Relaxed crystal structures

GdGe15Te31I (P1), relaxed in r2SCAN+rVV10:
{"group": "P1", "cell": {"a": 12.092, "b": 12.127, "c": 11.084, "alpha": 90.47, "beta": 89.85, "gamma": 90.52}, "sites": [["Gd", "1a", -0.0951, -0.1163, -0.0901], ["Ge", "1a", 0.5019, -0.0016, 0.001], ["Ge", "1a", 0.0073, 0.4995, 0.0008], ["Ge", "1a", 0.5008, 0.5022, 0.0037], ["Ge", "1a", 0.0023, 0.2611, 0.2527], ["Ge", "1a", 0.4952, 0.2497, 0.245], ["Ge", "1a", -0.0114, 0.7381, 0.2611], ["Ge", "1a", 0.5056, 0.7488, 0.2495], ["Ge", "1a", 0.2497, 0.2507, 0.5044], ["Ge", "1a", 0.7436, 0.258, 0.4888], ["Ge", "1a", 0.2582, 0.7486, 0.4945], ["Ge", "1a", 0.7492, 0.7429, 0.508], ["Ge", "1a", 0.2461, -0.0055, 0.7504], ["Ge", "1a", 0.7297, 0.0261, 0.7358], ["Ge", "1a", 0.2518, 0.4993, 0.7506], ["Ge", "1a", 0.7402, 0.4965, 0.7487], ["I", "1a", 0.1029, 0.1218, 0.1145], ["Te", "1a", 0.6334, 0.1271, 0.124], ["Te", "1a", 0.1306, 0.6338, 0.1246], ["Te", "1a", 0.6398, 0.6394, 0.1086], ["Te", "1a", 0.3657, 0.3749, 0.1215], ["Te", "1a", 0.8695, 0.3825, 0.1272], ["Te", "1a", 0.3719, 0.8761, 0.1329], ["Te", "1a", 0.845, 0.8641, 0.1696], ["Te", "1a", 0.1204, 0.3655, 0.8673], ["Te", "1a", 0.6289, 0.3664, 0.8867], ["Te", "1a", 0.1512, 0.8626, 0.8977], ["Te", "1a", 0.629, 0.8727, 0.8633], ["Te", "1a", 0.3825, 0.1261, 0.8684], ["Te", "1a", 0.8684, 0.1257, 0.8722], ["Te", "1a", 0.3707, 0.6313, 0.8842], ["Te", "1a", 0.8872, 0.6237, 0.8585], ["Te", "1a", 0.3861, 0.3742, 0.6295], ["Te", "1a", 0.8748, 0.3728, 0.6263], ["Te", "1a", 0.3838, 0.8874, 0.6119], ["Te", "1a", 0.8706, 0.8951, 0.6206], ["Te", "1a", 0.1156, 0.1301, 0.6347], ["Te", "1a", 0.5979, 0.1363, 0.5996], ["Te", "1a", 0.1261, 0.6232, 0.6193], ["Te", "1a", 0.6103, 0.6271, 0.6341], ["Te", "1a", 0.3642, 0.1195, 0.3664], ["Te", "1a", 0.871, 0.1264, 0.3664], ["Te", "1a", 0.3755, 0.6132, 0.3638], ["Te", "1a", 0.8768, 0.6035, 0.399], ["Te", "1a", 0.1256, 0.3884, 0.3862], ["Te", "1a", 0.6202, 0.3886, 0.3629], ["Te", "1a", 0.1212, 0.8729, 0.3771], ["Te", "1a", 0.6144, 0.8752, 0.3983]]}

InGe15Te31I (P1), no spin, relaxed in r2SCAN+rVV10:
{"group": "P1", "cell": {"a": 12.324, "b": 12.318, "c": 10.816, "alpha": 90.1, "beta": 90, "gamma": 90.1}, "sites": [["In", "1a", -0.0161, -0.0221, -0.0187], ["Ge", "1a", 0.4981, -0.0006, 0.001], ["Ge", "1a", -0.0011, 0.5036, -0.0041], ["Ge", "1a", 0.5006, 0.4998, 0.0007], ["Ge", "1a", -0.0036, 0.2647, 0.2609], ["Ge", "1a", 0.4983, 0.2504, 0.2485], ["Ge", "1a", -0.0076, 0.7445, 0.2557], ["Ge", "1a", 0.501, 0.7479, 0.2501], ["Ge", "1a", 0.2505, 0.2503, 0.5039], ["Ge", "1a", 0.7451, 0.2524, 0.4975], ["Ge", "1a", 0.2526, 0.7498, 0.4967], ["Ge", "1a", 0.749, 0.7463, 0.5045], ["Ge", "1a", 0.2528, -0.0037, 0.7474], ["Ge", "1a", 0.7411, 0.0067, 0.7442], ["Ge", "1a", 0.2528, 0.4993, 0.7497], ["Ge", "1a", 0.7468, 0.5011, 0.7508], ["I", "1a", 0.1217, 0.1308, 0.1274], ["Te", "1a", 0.6283, 0.1241, 0.1263], ["Te", "1a", 0.126, 0.6273, 0.1252], ["Te", "1a", 0.6314, 0.6278, 0.12], ["Te", "1a", 0.3694, 0.3748, 0.1225], ["Te", "1a", 0.8697, 0.3747, 0.119], ["Te", "1a", 0.3705, 0.8734, 0.1282], ["Te", "1a", 0.8547, 0.8645, 0.1427], ["Te", "1a", 0.1206, 0.3721, 0.8691], ["Te", "1a", 0.6276, 0.3692, 0.8799], ["Te", "1a", 0.1449, 0.8566, 0.8742], ["Te", "1a", 0.6245, 0.8727, 0.8743], ["Te", "1a", 0.3745, 0.1286, 0.8748], ["Te", "1a", 0.8672, 0.1369, 0.8621], ["Te", "1a", 0.3744, 0.6296, 0.8783], ["Te", "1a", 0.8736, 0.6325, 0.8713], ["Te", "1a", 0.3833, 0.3725, 0.6289], ["Te", "1a", 0.8748, 0.3762, 0.6239], ["Te", "1a", 0.3839, 0.878, 0.6155], ["Te", "1a", 0.874, 0.8808, 0.6242], ["Te", "1a", 0.1207, 0.1247, 0.6285], ["Te", "1a", 0.611, 0.1258, 0.6131], ["Te", "1a", 0.1245, 0.6202, 0.6187], ["Te", "1a", 0.6156, 0.6261, 0.6299], ["Te", "1a", 0.3713, 0.1219, 0.3725], ["Te", "1a", 0.8757, 0.1244, 0.3747], ["Te", "1a", 0.3729, 0.6175, 0.3697], ["Te", "1a", 0.8765, 0.6127, 0.3888], ["Te", "1a", 0.1276, 0.3877, 0.3834], ["Te", "1a", 0.6242, 0.3825, 0.3692], ["Te", "1a", 0.1198, 0.8755, 0.3771], ["Te", "1a", 0.622, 0.8754, 0.3824]]}

EuGe16Te31 (P1), relaxed in r2SCAN+rVV10:
{"group": "P1", "cell": {"a": 12.212, "b": 12.125, "c": 10.821, "alpha": 89.47, "beta": 90.18, "gamma": 90.28}, "sites": [["Eu", "1a", 0.2138, 0.1817, 0.1249], ["Ge", "1a", 0.0398, 0.0135, 0.0128], ["Ge", "1a", 0.5025, 0.0015, -0.0012], ["Ge", "1a", -0.0085, 0.4972, 0.0122], ["Ge", "1a", 0.5103, 0.5059, -0.0084], ["Ge", "1a", -0.0166, 0.2277, 0.2157], ["Ge", "1a", 0.5084, 0.2485, 0.2529], ["Ge", "1a", -0.0022, 0.7512, 0.25], ["Ge", "1a", 0.4989, 0.7525, 0.2513], ["Ge", "1a", 0.2476, 0.249, 0.494], ["Ge", "1a", 0.7555, 0.2496, 0.5059], ["Ge", "1a", 0.2516, 0.7485, 0.5057], ["Ge", "1a", 0.7486, 0.7603, 0.5005], ["Ge", "1a", 0.2458, -0.0072, 0.747], ["Ge", "1a", 0.7606, 0.0019, 0.7625], ["Ge", "1a", 0.2482, 0.4864, 0.757], ["Ge", "1a", 0.7564, 0.5039, 0.7462], ["Te", "1a", 0.6366, 0.13, 0.1173], ["Te", "1a", 0.1295, 0.6244, 0.1282], ["Te", "1a", 0.6344, 0.6328, 0.1247], ["Te", "1a", 0.3821, 0.3915, 0.14], ["Te", "1a", 0.8544, 0.3903, 0.1513], ["Te", "1a", 0.3664, 0.8747, 0.1174], ["Te", "1a", 0.8865, 0.8909, 0.1207], ["Te", "1a", 0.1127, 0.356, 0.8881], ["Te", "1a", 0.6265, 0.3694, 0.8649], ["Te", "1a", 0.1172, 0.8606, 0.8607], ["Te", "1a", 0.624, 0.8694, 0.8741], ["Te", "1a", 0.3665, 0.1315, 0.8786], ["Te", "1a", 0.8847, 0.1297, 0.8927], ["Te", "1a", 0.3667, 0.6277, 0.8781], ["Te", "1a", 0.8789, 0.6341, 0.8775], ["Te", "1a", 0.3819, 0.37, 0.6248], ["Te", "1a", 0.8889, 0.3788, 0.6232], ["Te", "1a", 0.3853, 0.8769, 0.6241], ["Te", "1a", 0.8847, 0.8733, 0.6342], ["Te", "1a", 0.1172, 0.1244, 0.6226], ["Te", "1a", 0.6261, 0.1263, 0.6389], ["Te", "1a", 0.1196, 0.6119, 0.6229], ["Te", "1a", 0.6201, 0.626, 0.6218], ["Te", "1a", 0.3729, 0.1134, 0.3678], ["Te", "1a", 0.8627, 0.1132, 0.3708], ["Te", "1a", 0.375, 0.6191, 0.3781], ["Te", "1a", 0.8698, 0.6238, 0.3794], ["Te", "1a", 0.1241, 0.3634, 0.3471], ["Te", "1a", 0.6214, 0.3813, 0.3898], ["Te", "1a", 0.1211, 0.8796, 0.383], ["Te", "1a", 0.6252, 0.89, 0.3676]]}

EuGe16Te31 (P1), relaxed in HSEsol:
{"group": "P1", "cell": {"a": 12.649, "b": 12.638, "c": 10.196, "alpha": 89.93, "beta": 89.94, "gamma": 91.11}, "sites": [["Eu", "1a", 0.2064, 0.1989, 0.1133], ["Ge", "1a", 0.0449, 0.0121, 0.0219], ["Ge", "1a", 0.501, 0.0015, -0.0009], ["Ge", "1a", -0.0088, 0.4975, 0.0127], ["Ge", "1a", 0.5058, 0.5067, -0.0094], ["Ge", "1a", -0.025, 0.2311, 0.2], ["Ge", "1a", 0.5049, 0.2479, 0.2514], ["Ge", "1a", -0.0019, 0.7486, 0.2512], ["Ge", "1a", 0.5064, 0.7522, 0.2497], ["Ge", "1a", 0.2436, 0.2489, 0.4914], ["Ge", "1a", 0.7558, 0.2497, 0.5039], ["Ge", "1a", 0.2558, 0.7428, 0.5038], ["Ge", "1a", 0.75, 0.7642, 0.5044], ["Ge", "1a", 0.2484, -0.0115, 0.7425], ["Ge", "1a", 0.7673, 0.0068, 0.7711], ["Ge", "1a", 0.2436, 0.4858, 0.7554], ["Ge", "1a", 0.7536, 0.5054, 0.7446], ["Te", "1a", 0.6274, 0.1305, 0.1173], ["Te", "1a", 0.1229, 0.6253, 0.1264], ["Te", "1a", 0.6304, 0.6301, 0.1197], ["Te", "1a", 0.3875, 0.3884, 0.1426], ["Te", "1a", 0.861, 0.3975, 0.1631], ["Te", "1a", 0.3784, 0.8704, 0.1215], ["Te", "1a", 0.8967, 0.8896, 0.1255], ["Te", "1a", 0.1061, 0.3634, 0.8804], ["Te", "1a", 0.6206, 0.3789, 0.8605], ["Te", "1a", 0.1172, 0.8682, 0.8593], ["Te", "1a", 0.6275, 0.8815, 0.8765], ["Te", "1a", 0.3693, 0.1204, 0.8733], ["Te", "1a", 0.8926, 0.1246, 0.9091], ["Te", "1a", 0.362, 0.6178, 0.8818], ["Te", "1a", 0.8821, 0.6255, 0.8747], ["Te", "1a", 0.3709, 0.3697, 0.625], ["Te", "1a", 0.8791, 0.3854, 0.6167], ["Te", "1a", 0.3816, 0.8734, 0.6215], ["Te", "1a", 0.8811, 0.8767, 0.6405], ["Te", "1a", 0.1265, 0.1174, 0.6204], ["Te", "1a", 0.6395, 0.1276, 0.6481], ["Te", "1a", 0.1272, 0.6149, 0.626], ["Te", "1a", 0.6272, 0.6296, 0.6244], ["Te", "1a", 0.3658, 0.1218, 0.3605], ["Te", "1a", 0.858, 0.1202, 0.3622], ["Te", "1a", 0.3809, 0.6242, 0.3733], ["Te", "1a", 0.8647, 0.6324, 0.3797], ["Te", "1a", 0.1151, 0.3543, 0.3507], ["Te", "1a", 0.6183, 0.3704, 0.3954], ["Te", "1a", 0.1253, 0.8651, 0.3877], ["Te", "1a", 0.6288, 0.8845, 0.3695]]}

EuGe15SiTe31 (P1), relaxed in r2SCAN+rVV10:
{"group": "P1", "cell": {"a": 12.248, "b": 12.15, "c": 10.756, "alpha": 89.46, "beta": 90.15, "gamma": 90.18}, "sites": [["Eu", "1a", 0.2156, 0.1777, 0.1282], ["Ge", "1a", 0.0397, 0.0148, 0.0128], ["Ge", "1a", 0.5017, 0.0026, -0.0012], ["Ge", "1a", -0.0071, 0.4964, 0.0128], ["Ge", "1a", 0.5088, 0.5038, -0.009], ["Ge", "1a", -0.0144, 0.2275, 0.2168], ["Ge", "1a", 0.5078, 0.2504, 0.2553], ["Ge", "1a", -0.0018, 0.7506, 0.2493], ["Ge", "1a", 0.4978, 0.7538, 0.2505], ["Si", "1a", 0.2486, 0.2481, 0.4938], ["Ge", "1a", 0.756, 0.2498, 0.5056], ["Ge", "1a", 0.2513, 0.7484, 0.5057], ["Ge", "1a", 0.7483, 0.7608, 0.5004], ["Ge", "1a", 0.247, -0.0058, 0.7454], ["Ge", "1a", 0.7616, 0.0027, 0.7632], ["Ge", "1a", 0.2459, 0.4849, 0.7548], ["Ge", "1a", 0.7561, 0.5035, 0.747], ["Te", "1a", 0.6345, 0.1303, 0.1196], ["Te", "1a", 0.1304, 0.6238, 0.1283], ["Te", "1a", 0.6316, 0.6324, 0.1232], ["Te", "1a", 0.3802, 0.3906, 0.1405], ["Te", "1a", 0.857, 0.3896, 0.1529], ["Te", "1a", 0.3651, 0.8761, 0.1162], ["Te", "1a", 0.8874, 0.8907, 0.1194], ["Te", "1a", 0.1131, 0.3545, 0.8885], ["Te", "1a", 0.6272, 0.3684, 0.8657], ["Te", "1a", 0.1168, 0.8634, 0.8584], ["Te", "1a", 0.6245, 0.871, 0.8748], ["Te", "1a", 0.3665, 0.1328, 0.8779], ["Te", "1a", 0.8844, 0.1311, 0.8936], ["Te", "1a", 0.3664, 0.6248, 0.8747], ["Te", "1a", 0.8794, 0.6328, 0.8783], ["Te", "1a", 0.3774, 0.3675, 0.6188], ["Te", "1a", 0.8886, 0.3791, 0.6232], ["Te", "1a", 0.3856, 0.8753, 0.6249], ["Te", "1a", 0.8847, 0.8728, 0.6347], ["Te", "1a", 0.1213, 0.1266, 0.6161], ["Te", "1a", 0.6271, 0.1258, 0.6382], ["Te", "1a", 0.1184, 0.6133, 0.6231], ["Te", "1a", 0.6204, 0.6267, 0.6229], ["Te", "1a", 0.3738, 0.1167, 0.376], ["Te", "1a", 0.8631, 0.1131, 0.3703], ["Te", "1a", 0.3759, 0.6199, 0.3783], ["Te", "1a", 0.869, 0.6244, 0.3783], ["Te", "1a", 0.128, 0.36, 0.3535], ["Te", "1a", 0.6232, 0.3828, 0.3893], ["Te", "1a", 0.1211, 0.8792, 0.3823], ["Te", "1a", 0.6254, 0.8903, 0.366]]}

EuGe15SiTe31 (P1), relaxed in r2SCAN+rVV10:
{"group": "P1", "cell": {"a": 12.287, "b": 12.179, "c": 13.804, "alpha": 63.4, "beta": 63.79, "gamma": 90.23}, "sites": [["Eu", "1a", 0.1496, 0.1171, 0.1265], ["Ge", "1a", 0.0331, 0.0142, 0.0081], ["Ge", "1a", 0.5032, 0.0044, -0.001], ["Ge", "1a", -0.0186, 0.4885, 0.0164], ["Ge", "1a", 0.5116, 0.5032, -0.0018], ["Ge", "1a", -0.1251, 0.1191, 0.2157], ["Si", "1a", 0.3774, 0.1188, 0.2566], ["Ge", "1a", -0.1252, -0.367, 0.2467], ["Ge", "1a", 0.3739, -0.373, 0.2511], ["Ge", "1a", 0, 0.0068, 0.497], ["Ge", "1a", -0.4986, -0.0191, 0.5091], ["Ge", "1a", -0.0008, -0.4885, 0.5002], ["Ge", "1a", -0.5008, -0.4939, 0.4993], ["Ge", "1a", 0.3786, 0.1211, -0.2576], ["Ge", "1a", -0.1168, 0.1281, -0.246], ["Ge", "1a", 0.3638, 0.6021, -0.2321], ["Ge", "1a", -0.1241, 0.6291, -0.2488], ["Te", "1a", -0.4326, 0.0696, 0.1263], ["Te", "1a", 0.0641, 0.5617, 0.1279], ["Te", "1a", 0.5711, 0.5677, 0.1272], ["Te", "1a", 0.3095, 0.3126, 0.1499], ["Te", "1a", -0.2243, 0.3112, 0.1546], ["Te", "1a", 0.3101, -0.183, 0.1171], ["Te", "1a", -0.1705, -0.1648, 0.1122], ["Te", "1a", 0.1646, 0.408, -0.1057], ["Te", "1a", 0.6915, 0.4319, -0.1298], ["Te", "1a", 0.1883, -0.0635, -0.1422], ["Te", "1a", 0.689, -0.0607, -0.1293], ["Te", "1a", 0.4288, 0.1932, -0.1231], ["Te", "1a", -0.0607, 0.1891, -0.114], ["Te", "1a", 0.4258, 0.6827, -0.1139], ["Te", "1a", -0.064, 0.6924, -0.1191], ["Te", "1a", 0.0701, 0.0577, 0.6286], ["Te", "1a", 0.5777, 0.0652, 0.6178], ["Te", "1a", 0.0704, 0.5699, 0.6254], ["Te", "1a", 0.5631, 0.5564, 0.6338], ["Te", "1a", 0.8074, 0.8155, 0.623], ["Te", "1a", 0.2994, 0.7952, 0.6413], ["Te", "1a", 0.8145, 0.3124, 0.6218], ["Te", "1a", 0.3087, 0.3143, 0.6226], ["Te", "1a", 0.1897, -0.0665, 0.3704], ["Te", "1a", -0.3175, -0.0795, 0.3706], ["Te", "1a", 0.1806, 0.4372, 0.3775], ["Te", "1a", -0.3135, 0.4365, 0.3785], ["Te", "1a", -0.0519, 0.1897, 0.3477], ["Te", "1a", 0.4309, 0.1738, 0.3877], ["Te", "1a", -0.0728, -0.2983, 0.3782], ["Te", "1a", 0.4428, -0.2962, 0.3678]]}

EuGe15SiTe31 (P1), relaxed in r2SCAN+rVV10:
{"group": "P1", "cell": {"a": 11.077, "b": 12.148, "c": 13.729, "alpha": 115.57, "beta": 96.42, "gamma": 73.93}, "sites": [["Eu", "1a", 0.2793, 0.1032, -0.0114], ["Ge", "1a", 0.0473, -0.0045, -0.0134], ["Ge", "1a", 0.5057, -0.2457, -0.2504], ["Ge", "1a", -0.0036, 0.5053, 0.0158], ["Ge", "1a", 0.511, 0.2479, -0.2541], ["Ge", "1a", 0.0894, 0.2885, 0.1689], ["Si", "1a", 0.6464, 0.0593, -0.0587], ["Ge", "1a", 0.1213, -0.1826, 0.1857], ["Ge", "1a", 0.6243, -0.4322, -0.0594], ["Ge", "1a", 0.4954, 0.252, 0.247], ["Ge", "1a", 0.0037, 0.4901, 0.5027], ["Ge", "1a", 0.4971, -0.2374, 0.2495], ["Ge", "1a", 0.0009, 0.0073, 0.501], ["Ge", "1a", 0.1259, -0.1991, -0.3183], ["Ge", "1a", 0.6243, 0.5626, 0.4329], ["Ge", "1a", 0.1317, 0.3056, -0.2991], ["Ge", "1a", 0.6287, 0.0652, 0.4375], ["Te", "1a", 0.7022, -0.1547, -0.2158], ["Te", "1a", 0.1917, 0.5921, 0.0317], ["Te", "1a", 0.696, 0.3506, -0.2235], ["Te", "1a", 0.465, 0.2291, -0.0788], ["Te", "1a", -0.0716, 0.4998, 0.1873], ["Te", "1a", 0.4273, -0.2776, -0.0961], ["Te", "1a", -0.0573, -0.0248, 0.1406], ["Te", "1a", 0.0623, 0.2721, -0.1359], ["Te", "1a", 0.5673, 0.0225, -0.4071], ["Te", "1a", 0.0551, -0.2354, -0.1663], ["Te", "1a", 0.5593, -0.47, -0.4073], ["Te", "1a", 0.3091, -0.0823, -0.2765], ["Te", "1a", -0.1722, 0.1539, -0.0287], ["Te", "1a", 0.3134, 0.4132, -0.2696], ["Te", "1a", -0.1847, 0.6633, -0.0307], ["Te", "1a", 0.6912, 0.3405, 0.2737], ["Te", "1a", 0.1944, 0.5834, 0.518], ["Te", "1a", 0.6984, 0.8425, 0.2815], ["Te", "1a", 0.1993, 0.0928, 0.5347], ["Te", "1a", 0.4308, 0.2215, 0.4082], ["Te", "1a", -0.0637, -0.0295, -0.3418], ["Te", "1a", 0.4282, 0.7211, 0.4034], ["Te", "1a", -0.0617, 0.4656, -0.3311], ["Te", "1a", 0.5641, 0.0226, 0.089], ["Te", "1a", 0.0471, 0.2688, 0.344], ["Te", "1a", 0.5522, 0.5358, 0.0973], ["Te", "1a", 0.0589, 0.7835, 0.3455], ["Te", "1a", 0.2947, 0.388, 0.1995], ["Te", "1a", -0.1843, 0.6602, 0.476], ["Te", "1a", 0.3026, -0.0707, 0.2258], ["Te", "1a", -0.1885, 0.1709, 0.4691]]}

GdGe16PTe30 (P1), relaxed in r2SCAN+rVV10:
{"group": "P1", "cell": {"a": 12.219, "b": 12.177, "c": 10.629, "alpha": 89.76, "beta": 90, "gamma": 90.89}, "sites": [["Gd", "1a", 0.2086, 0.1973, 0.1318], ["Ge", "1a", 0.0467, 0.0234, 0.0147], ["Ge", "1a", 0.497, 0.0003, 0.003], ["Ge", "1a", -0.0096, 0.4951, 0.0135], ["Ge", "1a", 0.508, 0.5039, -0.0136], ["Ge", "1a", -0.0189, 0.2287, 0.2157], ["Ge", "1a", 0.4845, 0.2353, 0.2601], ["Ge", "1a", 0, 0.7533, 0.2498], ["Ge", "1a", 0.5024, 0.7507, 0.249], ["Ge", "1a", 0.2589, 0.2376, 0.4705], ["Ge", "1a", 0.7532, 0.2438, 0.506], ["Ge", "1a", 0.2553, 0.751, 0.5079], ["Ge", "1a", 0.7478, 0.7617, 0.5001], ["Ge", "1a", 0.2452, -0.0006, 0.7425], ["Ge", "1a", 0.7633, -0.002, 0.7695], ["Ge", "1a", 0.2485, 0.4761, 0.7486], ["Ge", "1a", 0.7539, 0.5036, 0.7436], ["Te", "1a", 0.625, 0.1326, 0.1239], ["Te", "1a", 0.1297, 0.6257, 0.1258], ["Te", "1a", 0.6352, 0.6248, 0.1251], ["Te", "1a", 0.3789, 0.3947, 0.1421], ["Te", "1a", 0.8511, 0.3867, 0.152], ["Te", "1a", 0.365, 0.8654, 0.1173], ["Te", "1a", 0.8934, 0.8986, 0.1233], ["Te", "1a", 0.1096, 0.3502, 0.8909], ["Te", "1a", 0.6255, 0.3664, 0.8625], ["Te", "1a", 0.1192, 0.8679, 0.8637], ["Te", "1a", 0.6219, 0.8693, 0.8817], ["Te", "1a", 0.36, 0.1347, 0.8894], ["Te", "1a", 0.8869, 0.1327, 0.8952], ["Te", "1a", 0.3658, 0.6215, 0.8676], ["Te", "1a", 0.8824, 0.6309, 0.8749], ["Te", "1a", 0.3855, 0.3659, 0.6098], ["Te", "1a", 0.8856, 0.3809, 0.6164], ["Te", "1a", 0.3881, 0.8874, 0.6202], ["Te", "1a", 0.8868, 0.8713, 0.6371], ["Te", "1a", 0.1214, 0.1306, 0.6142], ["Te", "1a", 0.628, 0.1187, 0.6445], ["Te", "1a", 0.1225, 0.6137, 0.6269], ["Te", "1a", 0.6185, 0.6263, 0.621], ["P", "1a", 0.3496, 0.1193, 0.3366], ["Te", "1a", 0.8624, 0.1081, 0.3689], ["Te", "1a", 0.3768, 0.6206, 0.3803], ["Te", "1a", 0.8663, 0.6262, 0.3738], ["Te", "1a", 0.1235, 0.363, 0.3451], ["Te", "1a", 0.6096, 0.3668, 0.3937], ["Te", "1a", 0.1228, 0.8796, 0.3876], ["Te", "1a", 0.6255, 0.8914, 0.3676]]}
